Relaxed surfaces of YSc2SbGe6Te12 (C2/m)

Miller indices refer to the conventional cell with roughly a = 7.3 Å, b = 12.8 Å, c = 14.5 Å, beta = 99.5°. A slab's termination, or an adsorbate's site, needn't be the most stable one. Unless it was free, the lattice is the bulk crystal's, which may come from another functional.

A (13-3) slab (18 Ge, 3 Sb, 6 Sc, 36 Te and 3 Y atoms), relaxed in r2SCAN with the first 22 atoms held:
66
Lattice="12.6893 0 0 -4.2345 17.4266 0 0 0 27.4984" pbc="T T F"
Ge 2.063 6.114 13.589
Ge 10.763 6.123 13.578
Sb 2.193 1.63 13.749
Sc 10.618 1.596 13.7
Te 8.553 3.674 13.733
Y 6.421 10.343 13.749
Te 0.077 12.604 13.717
Te 4.325 12.58 13.695
Te 8.518 12.586 13.691
Ge 6.431 14.458 13.742
Te 0.158 16.896 13.678
Te 8.449 16.945 13.667
Sc 6.457 1.663 13.798
Te 4.392 3.741 13.832
Te -0.006 3.79 13.82
Ge 6.41 6.228 13.756
Te 0.075 8.082 13.781
Te 4.323 8.1 13.807
Te 8.516 8.106 13.803
Te 4.288 17.012 13.765
Ge -1.911 14.572 13.909
Ge 2.078 14.563 13.92
Te 0.024 9.524 7.88
Ge 1.503 11.537 8.977
Ge -1.486 11.489 9.072
Te -1.987 14.931 10.39
Te 2.002 14.868 10.533
Te 2.162 1.461 10.637
Y 0.053 8.345 10.636
Te 10.744 1.597 10.728
Te 6.419 10.481 10.715
Te 2.152 6.106 10.836
Te 10.672 6.096 10.82
Sc 0.023 16.939 10.843
Te 6.268 1.663 10.862
Ge 0.009 13.127 10.863
Ge 0.074 4.354 10.965
Ge 4.432 12.335 10.98
Ge 8.355 12.401 10.982
Te 6.535 14.777 10.98
Sc 8.534 16.919 10.952
Sb 4.252 17.243 10.969
Te 2.325 10.382 11.167
Te -2.227 10.286 11.253
Te 2.379 10.4 16.245
Te -2.174 10.304 16.331
Sb 8.589 3.443 16.529
Sc 4.307 3.767 16.546
Te 6.306 5.909 16.519
Ge 4.486 8.285 16.516
Ge 8.409 8.351 16.518
Ge 0.078 16.332 16.533
Te 10.807 1.596 16.636
Ge 0.143 7.559 16.635
Sc 0.129 3.747 16.656
Te -2 14.58 16.662
Te 2.169 14.59 16.679
Te 6.331 1.662 16.77
Te 6.422 10.205 16.784
Te 2.224 1.798 16.861
Y 0.099 12.341 16.862
Te 10.839 5.818 16.965
Te 2.139 5.755 17.109
Ge 1.637 9.197 18.426
Ge -1.351 9.149 18.521
Te 0.128 11.162 19.618

A (13-3) slab with CO added as an adsorbate (1 C, 18 Ge, 1 O, 3 Sb, 6 Sc, 36 Te and 3 Y atoms), relaxed in r2SCAN with the first 44 atoms held:
68
Lattice="12.6893 0 0 -4.2345 17.4266 0 0 0 27.4984" pbc="T T F"
Te 0.024 9.524 6.63
Ge 1.503 11.537 7.727
Ge -1.486 11.489 7.822
Te -1.987 14.931 9.14
Te 2.002 14.868 9.283
Te 2.162 1.461 9.387
Y 0.053 8.345 9.386
Te 10.744 1.597 9.478
Te 6.419 10.481 9.465
Te 6.268 1.663 9.612
Te 2.152 6.106 9.586
Te 10.672 6.096 9.57
Ge 0.009 13.127 9.613
Sc 0.023 16.939 9.593
Ge 0.074 4.354 9.715
Ge 4.432 12.335 9.73
Ge 8.355 12.401 9.732
Te 6.535 14.777 9.73
Sc 8.534 16.919 9.702
Sb 4.252 17.243 9.719
Te 2.325 10.382 9.917
Te -2.227 10.286 10.003
Ge 2.063 6.114 12.339
Ge 10.763 6.123 12.328
Te 4.325 12.58 12.445
Te 8.518 12.586 12.441
Te 0.158 16.896 12.428
Te 8.449 16.945 12.417
Sb 2.193 1.63 12.499
Sc 10.618 1.596 12.45
Sc 6.457 1.663 12.548
Te 8.553 3.674 12.483
Ge 6.41 6.228 12.506
Te 0.075 8.082 12.531
Y 6.421 10.343 12.499
Te 0.077 12.604 12.467
Ge 6.431 14.458 12.492
Te 4.288 17.012 12.515
Te 4.392 3.741 12.582
Te -0.006 3.79 12.57
Te 4.323 8.1 12.557
Te 8.516 8.106 12.553
Ge -1.911 14.572 12.659
Ge 2.078 14.563 12.67
Te 2.37 10.4 14.983
Te -2.165 10.293 15.067
Sb 8.595 3.428 15.28
Sc 4.309 3.756 15.295
Te 6.302 5.907 15.27
Ge 4.486 8.28 15.265
Ge 8.407 8.352 15.266
Ge 0.071 16.326 15.284
Te 10.798 1.575 15.39
Ge 0.143 7.566 15.382
Te -2.011 14.579 15.413
Te 2.17 14.589 15.428
Te 6.339 1.654 15.521
Sc 0.141 3.732 15.452
Te 6.42 10.203 15.536
Te 2.234 1.777 15.616
Y 0.096 12.345 15.61
Te 10.829 5.835 15.686
Te 2.155 5.76 15.867
Ge 1.649 9.202 17.171
Ge -1.354 9.141 17.262
C 0.021 3.825 17.775
Te 0.116 11.156 18.362
O -0.034 3.881 18.902

A (13-3) slab with CO added as an adsorbate (1 C, 18 Ge, 1 O, 3 Sb, 6 Sc, 36 Te and 3 Y atoms), relaxed in r2SCAN with the first 44 atoms held:
68
Lattice="12.6893 0 0 -4.2345 17.4266 0 0 0 27.4984" pbc="T T F"
Te 0.024 9.524 6.63
Ge 1.503 11.537 7.727
Ge -1.486 11.489 7.822
Te -1.987 14.931 9.14
Te 2.002 14.868 9.283
Te 2.162 1.461 9.387
Y 0.053 8.345 9.386
Te 10.744 1.597 9.478
Te 6.419 10.481 9.465
Te 6.268 1.663 9.612
Te 2.152 6.106 9.586
Te 10.672 6.096 9.57
Ge 0.009 13.127 9.613
Sc 0.023 16.939 9.593
Ge 0.074 4.354 9.715
Ge 4.432 12.335 9.73
Ge 8.355 12.401 9.732
Te 6.535 14.777 9.73
Sc 8.534 16.919 9.702
Sb 4.252 17.243 9.719
Te 2.325 10.382 9.917
Te -2.227 10.286 10.003
Ge 2.063 6.114 12.339
Ge 10.763 6.123 12.328
Te 4.325 12.58 12.445
Te 8.518 12.586 12.441
Te 0.158 16.896 12.428
Te 8.449 16.945 12.417
Sb 2.193 1.63 12.499
Sc 10.618 1.596 12.45
Sc 6.457 1.663 12.548
Te 8.553 3.674 12.483
Ge 6.41 6.228 12.506
Te 0.075 8.082 12.531
Y 6.421 10.343 12.499
Te 0.077 12.604 12.467
Ge 6.431 14.458 12.492
Te 4.288 17.012 12.515
Te 4.392 3.741 12.582
Te -0.006 3.79 12.57
Te 4.323 8.1 12.557
Te 8.516 8.106 12.553
Ge -1.911 14.572 12.659
Ge 2.078 14.563 12.67
Sb 8.715 3.425 15.284
Sc 4.257 3.697 15.312
Te 6.347 5.893 15.276
Ge 0.131 7.63 15.329
Ge 4.534 8.109 15.295
Ge 8.327 8.181 15.293
Ge 0.06 16.418 15.265
Te 10.882 1.576 15.379
Sc 0.187 3.789 15.417
Te -2.086 14.683 15.394
Te 2.2 14.681 15.418
Te 6.349 1.656 15.5
Te 2.212 1.714 15.586
Te -1.823 10.108 15.565
Te 6.431 10.124 15.551
Te 2.097 10.287 15.556
Y 0.053 12.569 15.584
Te 2.254 5.739 15.821
Te 10.862 5.762 15.776
Ge -1.555 10.261 18.134
Ge 1.818 10.421 18.099
C 0.201 8.959 18.435
Te 0.036 12.376 18.62
O 0.256 7.851 18.764

A (13-3) slab with CO added as an adsorbate (1 C, 18 Ge, 1 O, 3 Sb, 6 Sc, 36 Te and 3 Y atoms), relaxed in r2SCAN with the first 44 atoms held:
68
Lattice="12.6893 0 0 -4.2345 17.4266 0 0 0 27.4984" pbc="T T F"
Te 0.024 9.524 6.63
Ge 1.503 11.537 7.727
Ge -1.486 11.489 7.822
Te -1.987 14.931 9.14
Te 2.002 14.868 9.283
Te 2.162 1.461 9.387
Y 0.053 8.345 9.386
Te 10.744 1.597 9.478
Te 6.419 10.481 9.465
Te 6.268 1.663 9.612
Te 2.152 6.106 9.586
Te 10.672 6.096 9.57
Ge 0.009 13.127 9.613
Sc 0.023 16.939 9.593
Ge 0.074 4.354 9.715
Ge 4.432 12.335 9.73
Ge 8.355 12.401 9.732
Te 6.535 14.777 9.73
Sc 8.534 16.919 9.702
Sb 4.252 17.243 9.719
Te 2.325 10.382 9.917
Te -2.227 10.286 10.003
Ge 2.063 6.114 12.339
Ge 10.763 6.123 12.328
Te 4.325 12.58 12.445
Te 8.518 12.586 12.441
Te 0.158 16.896 12.428
Te 8.449 16.945 12.417
Sb 2.193 1.63 12.499
Sc 10.618 1.596 12.45
Sc 6.457 1.663 12.548
Te 8.553 3.674 12.483
Ge 6.41 6.228 12.506
Te 0.075 8.082 12.531
Y 6.421 10.343 12.499
Te 0.077 12.604 12.467
Ge 6.431 14.458 12.492
Te 4.288 17.012 12.515
Te 4.392 3.741 12.582
Te -0.006 3.79 12.57
Te 4.323 8.1 12.557
Te 8.516 8.106 12.553
Ge -1.911 14.572 12.659
Ge 2.078 14.563 12.67
Ge 0.166 16.476 15.242
Sb 8.927 3.575 15.309
Sc 4.257 3.705 15.329
Te 6.315 5.903 15.271
Ge 4.454 8.043 15.277
Ge 8.356 8.192 15.277
Te 10.939 1.588 15.377
Sc 0.22 3.789 15.422
Te -2.054 10.23 15.361
Te 2.189 10.277 15.421
Te 2.169 14.623 15.429
Te -1.987 14.676 15.405
Te 6.258 1.616 15.477
Te 6.366 10.075 15.548
Te 2.223 1.709 15.579
Te 10.839 5.725 15.738
Ge 0.095 8.535 15.666
Y 0.04 12.429 15.724
Te 2.291 5.715 15.92
Ge -1.321 9.695 17.959
Ge 1.412 9.733 17.987
C 4.71 7.45 18.457
Te 0.006 11.966 18.672
O 4.615 6.956 19.465

A (13-3) slab (18 Ge, 3 Sb, 6 Sc, 36 Te and 3 Y atoms), relaxed in HSE06+D4 with the first 44 atoms held:
66
Lattice="12.6893 0 0 -4.2345 17.4266 0 0 0 27.4984" pbc="T T F"
Te 0.024 9.524 6.63
Ge 1.503 11.537 7.727
Ge -1.486 11.489 7.822
Te -1.987 14.931 9.14
Te 2.002 14.868 9.283
Te 2.162 1.461 9.387
Y 0.053 8.345 9.386
Te 10.744 1.597 9.478
Te 6.419 10.481 9.465
Te 6.268 1.663 9.612
Te 2.152 6.106 9.586
Te 10.672 6.096 9.57
Ge 0.009 13.127 9.613
Sc 0.023 16.939 9.593
Ge 0.074 4.354 9.715
Ge 4.432 12.335 9.73
Ge 8.355 12.401 9.732
Te 6.535 14.777 9.73
Sc 8.534 16.919 9.702
Sb 4.252 17.243 9.719
Te 2.325 10.382 9.917
Te -2.227 10.286 10.003
Ge 2.063 6.114 12.339
Ge 10.763 6.123 12.328
Te 4.325 12.58 12.445
Te 8.518 12.586 12.441
Te 0.158 16.896 12.428
Te 8.449 16.945 12.417
Sb 2.193 1.63 12.499
Sc 10.618 1.596 12.45
Sc 6.457 1.663 12.548
Te 8.553 3.674 12.483
Ge 6.41 6.228 12.506
Te 0.075 8.082 12.531
Y 6.421 10.343 12.499
Te 0.077 12.604 12.467
Ge 6.431 14.458 12.492
Te 4.288 17.012 12.515
Te 4.392 3.741 12.582
Te -0.006 3.79 12.57
Te 4.323 8.1 12.557
Te 8.516 8.106 12.553
Ge -1.911 14.572 12.659
Ge 2.078 14.563 12.67
Te 2.241 10.387 14.638
Te -2.088 10.26 14.865
Sb 8.62 3.427 15.249
Ge 8.46 8.371 15.248
Sc 4.294 3.761 15.272
Te 6.3 5.921 15.256
Ge 0.107 7.563 15.273
Ge 4.539 8.226 15.254
Ge 0.065 16.311 15.27
Te 10.815 1.608 15.35
Sc 0.146 3.768 15.371
Te -1.999 14.55 15.389
Te 2.155 14.568 15.424
Te 6.347 1.673 15.474
Te 2.222 1.784 15.549
Te 6.439 10.186 15.502
Y 0.101 12.315 15.568
Te 2.151 5.769 15.686
Te 10.843 5.8 15.694
Ge 1.84 9.163 16.864
Ge -1.372 9.134 17.101
Te 0.236 11.001 18.221

A (13-3) slab with CO added as an adsorbate (1 C, 18 Ge, 1 O, 3 Sb, 6 Sc, 36 Te and 3 Y atoms), relaxed in HSE06+D4 with the first 44 atoms held:
68
Lattice="12.6893 0 0 -4.2345 17.4266 0 0 0 27.4984" pbc="T T F"
Te 0.024 9.524 6.63
Ge 1.503 11.537 7.727
Ge -1.486 11.489 7.822
Te -1.987 14.931 9.14
Te 2.002 14.868 9.283
Te 2.162 1.461 9.387
Y 0.053 8.345 9.386
Te 10.744 1.597 9.478
Te 6.419 10.481 9.465
Te 6.268 1.663 9.612
Te 2.152 6.106 9.586
Te 10.672 6.096 9.57
Ge 0.009 13.127 9.613
Sc 0.023 16.939 9.593
Ge 0.074 4.354 9.715
Ge 4.432 12.335 9.73
Ge 8.355 12.401 9.732
Te 6.535 14.777 9.73
Sc 8.534 16.919 9.702
Sb 4.252 17.243 9.719
Te 2.325 10.382 9.917
Te -2.227 10.286 10.003
Ge 2.063 6.114 12.339
Ge 10.763 6.123 12.328
Te 4.325 12.58 12.445
Te 8.518 12.586 12.441
Te 0.158 16.896 12.428
Te 8.449 16.945 12.417
Sb 2.193 1.63 12.499
Sc 10.618 1.596 12.45
Sc 6.457 1.663 12.548
Te 8.553 3.674 12.483
Ge 6.41 6.228 12.506
Te 0.075 8.082 12.531
Y 6.421 10.343 12.499
Te 0.077 12.604 12.467
Ge 6.431 14.458 12.492
Te 4.288 17.012 12.515
Te 4.392 3.741 12.582
Te -0.006 3.79 12.57
Te 4.323 8.1 12.557
Te 8.516 8.106 12.553
Ge -1.911 14.572 12.659
Ge 2.078 14.563 12.67
Te 2.232 10.392 14.607
Te -2.087 10.254 14.886
Sb 8.625 3.412 15.25
Ge 8.465 8.363 15.246
Sc 4.294 3.751 15.271
Te 6.292 5.919 15.258
Ge 0.103 7.566 15.271
Ge 4.543 8.213 15.253
Ge 0.069 16.31 15.267
Te 10.797 1.576 15.356
Sc 0.144 3.733 15.4
Te -1.997 14.551 15.39
Te 2.159 14.566 15.424
Te 6.345 1.667 15.475
Te 6.438 10.173 15.505
Te 2.234 1.764 15.557
Y 0.104 12.316 15.57
Te 2.151 5.759 15.676
Te 10.837 5.805 15.683
Ge 1.879 9.156 16.83
Ge -1.347 9.14 17.122
C 0.137 3.887 17.731
Te 0.286 10.994 18.218
O 0.142 3.987 18.85
